Relaxed structures from a DFT study of Se on Si's site in SiGe (F-43m)

They can include metastable forms and reference structures, such as a clean host or a free molecule. Learned potentials proposed many of the starting structures, and made any amorphous part.

A periodic cell (Ge256SeSi255), relaxed in r2SCAN:
512
Lattice="0 0 22.1869 -22.1869 0 0 0 -22.1869 0" pbc="T T T"
Ge -8.323 -22.184 0
Ge -16.64 -19.414 0
Ge -11.091 -19.416 0
Ge -5.548 -19.414 0
Ge -0.001 -19.414 0
Ge -19.413 -16.642 0
Ge -13.858 -16.649 0
Ge -8.321 -16.641 0
Ge -2.775 -16.643 -0.001
Ge -16.625 -13.882 0.001
Ge -11.093 -13.867 0
Ge -5.55 -13.868 -0.001
Ge 0 -13.871 0
Ge -13.865 -11.095 -0.001
Ge -8.321 -11.094 0
Ge -2.778 -11.093 0
Ge -11.093 -8.319 -0.001
Ge -5.549 -8.319 0
Ge -13.863 -5.544 -0.002
Ge -8.321 -5.546 0
Ge -2.79 -5.531 0.001
Ge -16.638 -2.769 -0.002
Ge -11.093 -2.772 0
Ge -5.556 -2.764 0
Ge -0.002 -2.771 -0.001
Ge -19.413 0.001 -0.001
Ge -13.866 0.001 0
Ge -2.774 0.001 0
Si -20.801 -20.8 1.386
Si -15.253 -20.8 1.386
Si -9.708 -20.801 1.386
Si -4.161 -20.8 1.387
Si -18.027 -18.028 1.388
Si -12.475 -18.032 1.387
Si -6.938 -18.031 1.386
Si -1.388 -18.028 1.386
Si -20.8 -15.258 1.387
Si -15.24 -15.269 1.388
Si -9.707 -15.254 1.387
Si -4.172 -15.265 1.384
Si -18.001 -12.505 1.398
Si -12.48 -12.481 1.387
Si -6.935 -12.48 1.386
Si -1.408 -12.501 1.379
Se -20.798 -9.704 1.389
Si -15.248 -9.707 1.386
Si -9.707 -9.707 1.386
Si -4.165 -9.706 1.387
Si -18.006 -6.912 1.37
Si -12.479 -6.933 1.385
Si -6.935 -6.933 1.388
Si -1.412 -6.907 1.398
Si -20.801 -4.154 1.386
Si -9.707 -4.159 1.386
Si -15.243 -4.149 1.382
Si -4.176 -4.146 1.389
Si -18.027 -1.385 1.385
Si -12.477 -1.383 1.386
Si -6.939 -1.381 1.387
Si -1.388 -1.386 1.387
Ge -19.413 -19.414 2.774
Ge -13.866 -19.414 2.774
Ge -8.323 -19.416 2.774
Ge -2.774 -19.414 2.774
Ge -16.637 -16.644 2.775
Ge -11.093 -16.641 2.774
Ge -5.554 -16.647 2.774
Ge -0.001 -16.642 2.774
Ge -19.412 -13.873 2.776
Ge -13.863 -13.871 2.774
Ge -8.321 -13.867 2.774
Ge -2.787 -13.88 2.774
Ge -16.631 -11.096 2.774
Ge -11.093 -11.094 2.774
Ge -5.549 -11.093 2.774
Ge -13.864 -8.319 2.774
Ge -8.321 -8.319 2.774
Ge -2.78 -8.317 2.776
Ge -16.629 -5.535 2.772
Ge -11.093 -5.546 2.773
Ge -5.551 -5.543 2.775
Ge -0.003 -5.537 2.774
Ge -19.413 -2.77 2.774
Ge -13.861 -2.767 2.773
Ge -8.321 -2.772 2.774
Ge -2.778 -2.769 2.774
Ge -16.64 0.001 2.773
Ge -11.092 0.002 2.774
Ge -5.548 0.001 2.774
Ge -0.001 0.001 2.774
Ge -0.123 -11.216 2.908
Ge -19.293 -8.199 2.894
Si -18.027 -20.801 4.161
Si -12.48 -20.801 4.16
Si -6.935 -20.8 4.16
Si -1.388 -20.8 4.161
Si -20.8 -18.028 4.161
Si -15.252 -18.029 4.161
Si -9.707 -18.028 4.16
Si -4.161 -18.028 4.16
Si -18.024 -15.259 4.163
Si -12.479 -15.256 4.161
Si -6.935 -15.254 4.16
Si -1.386 -15.254 4.16
Si -20.789 -12.505 4.186
Si -15.248 -12.484 4.162
Si -9.707 -12.481 4.161
Si -4.161 -12.479 4.16
Si -18.006 -9.723 4.181
Si -12.479 -9.708 4.16
Si -6.935 -9.706 4.16
Si -1.412 -9.695 4.186
Si -20.817 -6.912 4.181
Si -15.255 -6.935 4.158
Si -9.708 -6.933 4.161
Si -4.166 -6.93 4.163
Si -18.029 -4.161 4.158
Si -12.48 -4.16 4.16
Si -6.936 -4.158 4.161
Si -1.391 -4.154 4.162
Si -20.802 -1.385 4.161
Si -15.254 -1.386 4.16
Si -9.708 -1.386 4.16
Si -4.163 -1.385 4.161
Ge -16.639 -19.415 5.548
Ge -11.094 -19.414 5.547
Ge -5.548 -19.414 5.547
Ge 0 -19.414 5.547
Ge -19.412 -16.644 5.55
Ge -13.866 -16.641 5.547
Ge -8.321 -16.641 5.547
Ge -2.773 -16.641 5.547
Ge -16.64 -13.868 5.548
Ge -11.092 -13.868 5.548
Ge -5.548 -13.866 5.547
Ge -13.863 -11.095 5.549
Ge -8.321 -11.093 5.547
Ge -11.093 -8.32 5.547
Ge -5.551 -8.318 5.55
Ge -13.867 -5.547 5.546
Ge -8.322 -5.545 5.548
Ge -2.775 -5.546 5.548
Ge -16.641 -2.773 5.546
Ge -11.094 -2.773 5.547
Ge -5.548 -2.772 5.547
Ge -0.002 -2.769 5.549
Ge -19.414 0.001 5.547
Ge -13.867 0 5.547
Ge -8.321 0 5.547
Ge -2.775 0.002 5.548
Ge 0.001 -13.882 5.562
Ge -19.413 -11.096 5.556
Ge -2.79 -11.092 5.562
Ge -16.629 -8.321 5.558
Ge -0.003 -8.319 5.556
Ge -19.415 -5.535 5.558
Si -20.801 -20.8 6.934
Si -15.253 -20.802 6.934
Si -9.707 -20.8 6.933
Si -4.162 -20.8 6.934
Si -18.026 -18.029 6.935
Si -12.48 -18.027 6.934
Si -6.934 -18.027 6.933
Si -1.387 -18.028 6.935
Si -20.799 -15.269 6.947
Si -15.253 -15.255 6.934
Si -9.707 -15.255 6.934
Si -4.16 -15.253 6.933
Si -18.025 -12.484 6.939
Si -12.479 -12.482 6.935
Si -6.935 -12.48 6.935
Si -1.387 -12.48 6.933
Si -20.801 -9.707 6.939
Si -15.243 -9.711 6.944
Si -9.707 -9.707 6.934
Si -4.176 -9.705 6.947
Si -18.029 -6.935 6.933
Si -12.48 -6.934 6.934
Si -6.936 -6.932 6.935
Si -1.391 -6.931 6.939
Si -15.255 -4.161 6.932
Si -9.709 -4.159 6.934
Si -4.162 -4.159 6.934
Si -20.805 -4.149 6.944
Si -18.028 -1.386 6.933
Si -12.481 -1.387 6.933
Si -6.935 -1.387 6.934
Si -1.389 -1.385 6.935
Ge -19.413 -19.414 8.321
Ge -13.867 -19.414 8.32
Ge -8.32 -19.413 8.32
Ge -2.775 -19.414 8.321
Ge -16.64 -16.641 8.321
Ge -11.094 -16.641 8.32
Ge -5.547 -16.64 8.32
Ge 0 -16.649 8.329
Ge -19.413 -13.871 8.324
Ge -13.866 -13.867 8.321
Ge -8.321 -13.867 8.321
Ge -2.773 -13.866 8.321
Ge -16.638 -11.095 8.324
Ge -11.093 -11.093 8.321
Ge -5.556 -11.093 8.329
Ge -0.002 -11.095 8.322
Ge -19.413 -8.319 8.323
Ge -13.861 -8.32 8.326
Ge -8.321 -8.319 8.321
Ge -2.778 -8.319 8.324
Ge -16.641 -5.547 8.32
Ge -11.094 -5.546 8.32
Ge -5.548 -5.546 8.321
Ge -0.002 -5.544 8.324
Ge -19.414 -2.767 8.326
Ge -13.868 -2.774 8.32
Ge -8.321 -2.773 8.32
Ge -2.774 -2.772 8.321
Ge -16.64 0 8.32
Ge -11.094 0 8.32
Ge -5.548 0 8.32
Ge -0.001 0.001 8.321
Si -18.027 -20.801 9.707
Si -12.481 -20.801 9.706
Si -6.934 -20.8 9.707
Si -1.388 -20.8 9.707
Si -20.8 -18.032 9.712
Si -15.253 -18.027 9.707
Si -9.707 -18.027 9.707
Si -4.161 -18.027 9.707
Si -18.026 -15.256 9.708
Si -12.48 -15.254 9.707
Si -6.934 -15.254 9.706
Si -1.387 -15.255 9.708
Si -20.8 -12.481 9.708
Si -15.252 -12.482 9.709
Si -9.707 -12.481 9.707
Si -4.162 -12.48 9.708
Si -18.027 -9.708 9.708
Si -12.477 -9.707 9.71
Si -6.939 -9.706 9.712
Si -1.388 -9.706 9.707
Si -20.802 -6.933 9.708
Si -15.254 -6.934 9.707
Si -9.708 -6.933 9.707
Si -4.163 -6.932 9.708
Si -18.028 -4.16 9.707
Si -12.481 -4.16 9.706
Si -6.935 -4.159 9.707
Si -1.389 -4.158 9.709
Si -20.801 -1.383 9.71
Si -15.254 -1.387 9.706
Si -9.708 -1.387 9.706
Si -4.162 -1.386 9.707
Ge -16.64 -19.414 11.093
Ge -11.094 -19.414 11.093
Ge -5.547 -19.413 11.093
Ge 0 -19.416 11.096
Ge -19.413 -16.641 11.095
Ge -13.867 -16.641 11.094
Ge -8.32 -16.64 11.093
Ge -2.774 -16.64 11.094
Ge -16.639 -13.868 11.095
Ge -11.094 -13.867 11.093
Ge -5.548 -13.867 11.094
Ge 0 -13.867 11.094
Ge -19.413 -11.094 11.094
Ge -13.866 -11.093 11.094
Ge -8.323 -11.093 11.096
Ge -2.774 -11.093 11.094
Ge -16.64 -8.32 11.094
Ge -11.092 -8.319 11.095
Ge -5.548 -8.319 11.094
Ge -0.001 -8.319 11.094
Ge -19.414 -5.546 11.094
Ge -13.867 -5.546 11.093
Ge -8.321 -5.546 11.093
Ge -2.775 -5.545 11.095
Ge -16.64 -2.773 11.093
Ge -11.094 -2.773 11.093
Ge -5.548 -2.773 11.094
Ge -0.001 -2.772 11.094
Ge -19.413 0.002 11.095
Ge -13.867 0 11.093
Ge -8.321 0 11.093
Ge -2.774 0 11.093
Si -20.801 -20.801 12.479
Si -15.254 -20.8 12.48
Si -9.707 -20.8 12.48
Si -4.161 -20.8 12.48
Si -18.027 -18.028 12.48
Si -12.48 -18.027 12.48
Si -6.934 -18.027 12.48
Si -1.387 -18.027 12.48
Si -20.8 -15.254 12.48
Si -15.253 -15.255 12.48
Si -9.707 -15.254 12.48
Si -4.162 -15.255 12.479
Si -18.027 -12.481 12.48
Si -12.48 -12.481 12.48
Si -6.934 -12.48 12.48
Si -1.388 -12.481 12.48
Si -20.801 -9.707 12.48
Si -15.253 -9.707 12.48
Si -9.708 -9.707 12.479
Si -4.161 -9.706 12.48
Si -18.027 -6.933 12.479
Si -12.48 -6.933 12.479
Si -6.935 -6.933 12.48
Si -1.388 -6.933 12.48
Si -20.801 -4.159 12.48
Si -15.254 -4.159 12.478
Si -9.707 -4.16 12.48
Si -4.162 -4.159 12.48
Si -18.027 -1.386 12.479
Si -12.481 -1.387 12.479
Si -6.934 -1.386 12.48
Si -1.388 -1.386 12.48
Ge 0 -22.184 13.864
Ge -19.413 -19.416 13.864
Ge -13.867 -19.413 13.867
Ge -8.321 -19.414 13.867
Ge -2.774 -19.413 13.867
Ge -16.64 -16.641 13.866
Ge -11.094 -16.64 13.867
Ge -5.547 -16.64 13.867
Ge 0 -16.641 13.866
Ge -19.413 -13.867 13.867
Ge -13.866 -13.867 13.866
Ge -8.32 -13.867 13.867
Ge -2.775 -13.868 13.865
Ge -16.64 -11.093 13.866
Ge -11.091 -11.093 13.864
Ge -5.548 -11.093 13.866
Ge -0.001 -11.094 13.866
Ge -19.413 -8.319 13.866
Ge -13.866 -8.319 13.866
Ge -8.323 -8.319 13.864
Ge -2.774 -8.319 13.866
Ge -16.639 -5.545 13.865
Ge -11.094 -5.546 13.866
Ge -5.548 -5.546 13.866
Ge 0 -5.546 13.866
Ge -19.413 -2.772 13.866
Ge -13.867 -2.773 13.866
Ge -8.32 -2.773 13.867
Ge -2.774 -2.773 13.866
Ge -16.64 0 13.866
Ge -11.094 0 13.866
Ge -5.547 0 13.867
Si -20.801 -18.031 15.249
Si -12.475 -9.706 15.248
Si -6.939 -9.707 15.249
Si -20.8 -1.381 15.248
Si -18.027 -20.8 15.252
Si -12.48 -20.8 15.253
Si -6.934 -20.8 15.253
Si -1.387 -20.8 15.253
Si -15.254 -18.027 15.253
Si -9.707 -18.027 15.253
Si -4.161 -18.027 15.253
Si -18.027 -15.254 15.252
Si -12.481 -15.254 15.253
Si -6.934 -15.254 15.253
Si -1.388 -15.254 15.252
Si -20.801 -12.48 15.252
Si -15.252 -12.48 15.252
Si -9.707 -12.48 15.253
Si -4.161 -12.481 15.252
Si -18.027 -9.706 15.252
Si -1.388 -9.707 15.252
Si -20.8 -6.933 15.252
Si -15.252 -6.932 15.251
Si -9.707 -6.933 15.252
Si -4.161 -6.933 15.252
Si -18.026 -4.158 15.251
Si -12.481 -4.159 15.253
Si -6.934 -4.16 15.253
Si -1.387 -4.158 15.252
Si -15.253 -1.386 15.253
Si -9.707 -1.386 15.253
Si -4.161 -1.387 15.253
Ge -16.64 -19.414 16.639
Ge -11.094 -19.413 16.64
Ge -5.547 -19.413 16.64
Ge 0 -19.414 16.639
Ge -19.413 -16.647 16.633
Ge -13.867 -16.64 16.64
Ge -8.32 -16.64 16.64
Ge -2.774 -16.64 16.64
Ge -16.64 -13.866 16.639
Ge -11.093 -13.867 16.64
Ge -5.547 -13.867 16.64
Ge -0.001 -13.868 16.637
Ge -19.413 -11.093 16.638
Ge -13.858 -11.093 16.631
Ge -8.321 -11.093 16.639
Ge -2.775 -11.094 16.637
Ge -16.637 -8.318 16.636
Ge -11.093 -8.319 16.639
Ge -5.554 -8.319 16.633
Ge -0.001 -8.319 16.638
Ge -19.412 -5.543 16.636
Ge -13.866 -5.546 16.639
Ge -8.321 -5.546 16.639
Ge -2.773 -5.546 16.639
Ge -16.64 -2.772 16.639
Ge -11.094 -2.773 16.639
Ge -5.547 -2.773 16.64
Ge 0 -2.764 16.631
Ge -19.413 0.001 16.639
Ge -13.867 0 16.639
Ge -8.32 0 16.64
Ge -2.774 0.001 16.64
Si -20.8 -20.8 18.026
Si -15.253 -20.8 18.025
Si -9.707 -20.8 18.026
Si -4.162 -20.801 18.026
Si -18.027 -18.028 18.026
Si -12.481 -18.027 18.026
Si -6.934 -18.027 18.026
Si -1.388 -18.028 18.026
Si -20.803 -15.265 18.015
Si -15.254 -15.253 18.027
Si -9.708 -15.254 18.025
Si -4.161 -15.254 18.026
Si -18.027 -12.479 18.026
Si -12.48 -12.48 18.025
Si -6.935 -12.481 18.026
Si -1.389 -12.481 18.024
Si -20.8 -9.706 18.022
Si -15.24 -9.705 18.011
Si -9.707 -9.706 18.026
Si -4.172 -9.709 18.015
Si -18.024 -6.93 18.021
Si -12.479 -6.932 18.024
Si -6.935 -6.933 18.026
Si -1.386 -6.933 18.026
Si -15.253 -4.159 18.025
Si -9.707 -4.159 18.025
Si -4.16 -4.16 18.027
Si -20.799 -4.146 18.011
Si -18.026 -1.385 18.024
Si -12.48 -1.386 18.026
Si -6.934 -1.387 18.026
Si -1.387 -1.386 18.026
Ge -19.413 -19.414 19.413
Ge -13.867 -19.414 19.413
Ge -8.32 -19.413 19.413
Ge -2.775 -19.415 19.412
Ge -16.64 -16.641 19.414
Ge -11.093 -16.64 19.413
Ge -5.547 -16.64 19.413
Ge -0.001 -16.643 19.412
Ge -19.413 -13.88 19.4
Ge -13.866 -13.866 19.414
Ge -8.322 -13.868 19.412
Ge -2.774 -13.867 19.413
Ge -16.625 -11.092 19.398
Ge -11.093 -11.093 19.413
Ge -5.55 -11.094 19.412
Ge 0 -11.093 19.409
Ge -19.411 -8.317 19.407
Ge -13.863 -8.319 19.409
Ge -8.321 -8.319 19.413
Ge -2.787 -8.319 19.4
Ge -16.64 -5.546 19.412
Ge -11.092 -5.545 19.412
Ge -5.548 -5.546 19.414
Ge 0.001 -5.531 19.398
Ge -19.413 -2.769 19.409
Ge -13.866 -2.772 19.413
Ge -8.321 -2.772 19.413
Ge -2.773 -2.772 19.414
Ge -16.639 0.002 19.412
Ge -11.094 0 19.413
Ge -5.548 0.001 19.413
Ge 0 0.001 19.413
Si -18.027 -20.8 20.799
Si -12.48 -20.8 20.799
Si -6.934 -20.8 20.8
Si -1.388 -20.8 20.799
Si -20.801 -18.028 20.8
Si -15.253 -18.028 20.8
Si -9.707 -18.027 20.8
Si -4.161 -18.028 20.799
Si -18.027 -15.254 20.801
Si -12.48 -15.255 20.8
Si -6.935 -15.254 20.799
Si -1.388 -15.256 20.799
Si -20.808 -12.501 20.779
Si -15.254 -12.48 20.8
Si -9.708 -12.481 20.799
Si -4.163 -12.481 20.799
Si -18.001 -9.695 20.775
Si -12.48 -9.706 20.799
Si -6.935 -9.707 20.8
Si -1.408 -9.714 20.779
Si -20.79 -6.907 20.775
Si -15.248 -6.931 20.796
Si -9.707 -6.933 20.799
Si -4.161 -6.933 20.801
Si -18.025 -4.154 20.796
Si -12.479 -4.158 20.798
Si -6.935 -4.158 20.8
Si -1.387 -4.16 20.8
Si -20.8 -1.386 20.799
Si -15.252 -1.385 20.798
Si -9.707 -1.386 20.799
Si -4.162 -1.386 20.8
Ge -19.279 -11.216 22.064
Ge -0.123 -8.185 22.064
Ge -16.631 -8.319 22.184
Ge -19.413 -5.537 22.184
